Relaxed structures: AlHfN2F

The amount of Zn in AlHfN2F was varied, by putting it in place of one Al atom in cells of 30 and 20 atoms. In each cell the atoms and the lattice relaxed.

Zn substituting for Al in AlHfN2F (P-6m2), 16.7% Zn, relaxed in PBE (Quantum ESPRESSO):
{"group": "P-62m", "cell": {"a": 5.81, "c": 12.257}, "sites": [["Al", "1b", 0, 0, 0.5], ["Al", "2c", "1/3", "2/3", 0], ["Al", "2d", "1/3", "2/3", 0.5], ["F", "3f", 0, 0.3898, 0], ["F", "3g", 0, 0.3311, 0.5], ["Hf", "6i", 0, 0.3346, 0.2493], ["N", "2e", 0, 0, 0.1547], ["N", "2e", 0, 0, 0.349], ["N", "4h", "1/3", "2/3", 0.1549], ["N", "4h", "1/3", "2/3", 0.3503], ["Zn", "1a", 0, 0, 0]]}

Zn substituting for Al in AlHfN2F (P-6m2), 25% Zn, relaxed in PBE (Quantum ESPRESSO):
{"group": "P-6m2", "cell": {"a": 6.73, "c": 6.128}, "sites": [["Al", "3j", 0.0012, 0.5006, 0], ["F", "1e", "2/3", "1/3", 0], ["F", "3j", 0.1907, 0.3814, 0], ["Hf", "1f", "2/3", "1/3", 0.5], ["Hf", "3k", 0.1686, 0.3373, 0.5], ["N", "2g", 0, 0, 0.3156], ["N", "6n", 0.5023, 0.0046, 0.3048], ["Zn", "1a", 0, 0, 0]]}
